Relaxed point defects in K3TaS4 (Pnma)

Each is one defect in a periodic cell, named by the atoms that it adds and removes. Nearby atoms may have rearranged, and its site needn't be the most stable one. Unless it was free, the lattice is the bulk crystal's, which may come from another functional.

One interstitial H atom (HK24S32Ta8, charge +1), loosely relaxed in r2SCAN+rVV10:
65
Lattice="-9.23 0 -9.337 -9.23 0 9.337 -9.23 10.6388 0" pbc="T T T"
K -13.319 5.776 -7.381
S -15.611 7.976 -6.943
K -17.964 10.164 -6.631
K -12.575 2.624 -5.409
S -9.348 2.656 -5.433
S -15.358 4.49 -5.186
S -6.178 0.756 -5.114
Ta -20.455 7.978 -4.813
Ta -7.268 2.649 -4.51
S -12.314 6.098 -4.164
S -21.518 9.898 -4.207
S -18.371 7.966 -3.89
K -15.102 8.05 -3.868
K -9.634 4.951 -2.785
K -9.699 0.449 -2.745
K -18.979 4.851 -2.706
S -16.68 2.657 -2.31
S -11.954 2.82 -2.276
S -7.475 2.673 -2.249
K -14.322 0.457 -2.002
K -14.399 4.861 -2.002
K -5.105 0.471 -1.941
S -22.997 7.939 -0.802
K -19.73 7.927 -0.798
S -13.726 7.937 -0.768
K -10.483 8.206 -0.806
S -16.918 6.088 -0.483
S -26.105 9.91 -0.475
S -16.916 9.86 -0.479
S -7.806 6.134 -0.442
Ta -11.86 2.493 -0.065
Ta -2.605 2.66 -0.133
Ta -25.073 7.984 0.136
Ta -15.817 7.968 0.141
S -10.868 0.548 0.369
S -1.51 0.765 0.463
S -19.955 4.536 0.482
K -7.802 2.443 0.799
K -17.215 2.634 0.782
S -13.942 2.551 0.788
S -4.674 2.655 0.819
S -10.626 4.259 0.955
K -13.381 5.773 2.015
K -22.619 10.12 2.011
K -13.315 10.163 1.957
H -10.217 3.53 2.058
S -11.019 7.92 2.263
S -20.26 7.968 2.268
S -15.621 7.974 2.399
K -17.949 5.781 2.687
K -17.969 10.121 2.709
K -8.62 5.883 2.802
S -9.389 2.644 3.844
K -12.675 2.618 3.961
S -6.17 0.773 4.149
S -15.384 4.517 4.178
Ta -20.452 7.983 4.526
Ta -7.268 2.647 4.772
S -21.54 9.876 5.149
S -12.337 6.111 5.163
S -18.359 8.011 5.43
K -15.103 7.996 5.457
K -9.735 0.475 6.627
S -12.064 2.678 6.949
K -14.387 4.859 7.392

One interstitial H atom (HK24S32Ta8, charge -1), loosely relaxed in r2SCAN+rVV10:
65
Lattice="-9.23 0 -9.337 -9.23 0 9.337 -9.23 10.6388 0" pbc="T T T"
K -13.363 5.764 -7.377
S -15.628 8.026 -6.96
K -17.948 10.196 -6.647
K -12.709 2.657 -5.352
S -9.333 2.659 -5.432
S -15.483 4.644 -5.302
S -6.141 0.785 -5.158
Ta -20.445 8.021 -4.805
Ta -7.243 2.66 -4.52
Ta -16.269 2.654 -4.432
S -12.286 6.036 -4.181
S -21.512 9.918 -4.179
K -15.103 7.805 -3.898
S -18.359 7.996 -3.888
H -14.61 2.659 -3.655
K -18.991 4.805 -2.807
K -9.694 0.449 -2.665
K -9.696 4.87 -2.665
S -11.905 2.659 -2.339
S -7.428 2.66 -2.255
S -16.869 2.658 -2.199
K -5.138 0.43 -1.982
K -14.389 0.627 -2.026
K -14.388 4.693 -2.029
K -19.702 7.922 -0.794
S -13.73 7.938 -0.805
S -22.962 8.019 -0.804
K -10.47 8.041 -0.793
S -16.93 6.079 -0.533
S -7.686 6.13 -0.49
S -16.914 9.829 -0.488
S -26.159 9.884 -0.52
Ta -11.798 2.657 -0.091
Ta -2.644 2.655 -0.149
Ta -15.815 7.941 0.117
Ta -25.046 8.017 0.12
S -10.724 0.764 0.538
S -1.545 0.766 0.46
S -20.006 4.545 0.459
S -10.724 4.55 0.539
K -17.207 2.653 0.796
S -13.91 2.659 0.789
S -4.713 2.654 0.796
K -7.93 2.663 0.93
K -13.319 5.78 1.962
K -22.55 10.176 1.964
K -13.367 10.19 1.963
S -20.255 7.941 2.271
S -11.025 8.014 2.271
S -15.63 7.925 2.375
K -17.951 5.757 2.686
K -8.773 5.777 2.723
K -18.002 10.178 2.721
K -12.469 2.658 3.856
S -9.26 2.656 3.968
S -6.254 0.656 4.056
S -15.372 4.537 4.181
Ta -20.446 7.932 4.532
S -12.348 6.162 5.164
S -21.578 9.791 5.165
S -18.36 7.956 5.449
K -15.104 8.146 5.438
K -9.76 0.51 6.528
S -12.131 2.656 6.935
K -14.366 4.887 7.357

One interstitial H atom (HK24S32Ta8, atomic moments summing to 0.6 μB), loosely relaxed in r2SCAN+rVV10:
65
Lattice="-9.23 0 -9.337 -9.23 0 9.337 -9.23 10.6388 0" pbc="T T T"
K -13.333 5.766 -7.363
S -15.595 8.002 -6.952
K -17.951 10.174 -6.63
S -9.336 2.654 -5.46
K -12.593 2.633 -5.423
S -15.368 4.516 -5.158
S -6.163 0.755 -5.127
Ta -20.434 7.976 -4.815
Ta -7.257 2.648 -4.53
S -12.326 6.106 -4.159
S -21.52 9.875 -4.213
S -18.352 7.976 -3.885
K -15.09 8.001 -3.876
K -9.758 0.484 -2.691
K -18.977 4.859 -2.69
K -9.746 4.87 -2.695
S -12.025 2.712 -2.379
S -16.671 2.643 -2.274
S -7.468 2.674 -2.271
K -14.328 0.461 -1.985
K -5.115 0.472 -1.98
K -14.371 4.832 -1.975
S -22.996 7.936 -0.82
S -13.716 7.945 -0.779
K -19.715 8.055 -0.778
K -10.474 8.166 -0.802
S -16.932 6.108 -0.505
S -7.786 6.139 -0.456
S -26.128 9.896 -0.486
S -16.883 9.863 -0.504
Ta -11.959 2.576 -0.101
Ta -2.638 2.651 -0.142
Ta -25.067 7.989 0.129
Ta -15.808 7.969 0.128
S -10.767 0.689 0.467
S -1.541 0.752 0.451
S -19.985 4.517 0.497
K -7.899 2.41 0.779
K -17.242 2.624 0.777
S -14.051 2.572 0.786
S -4.712 2.647 0.8
S -10.681 4.208 1.019
K -13.341 5.768 1.985
K -22.549 10.152 1.964
K -13.32 10.159 1.966
H -10.043 3.589 2.136
S -20.244 7.937 2.282
S -10.994 7.946 2.262
S -15.617 7.967 2.388
K -17.932 5.775 2.686
K -17.974 10.126 2.702
K -8.616 5.858 2.767
K -12.629 2.625 3.873
S -9.351 2.626 3.917
S -6.163 0.749 4.164
S -15.374 4.52 4.176
Ta -20.437 7.968 4.539
Ta -7.244 2.636 4.807
S -12.321 6.113 5.165
S -21.528 9.863 5.15
K -15.087 8.015 5.44
S -18.35 7.969 5.458
K -9.74 0.487 6.608
S -12.081 2.681 6.938
K -14.399 4.863 7.376
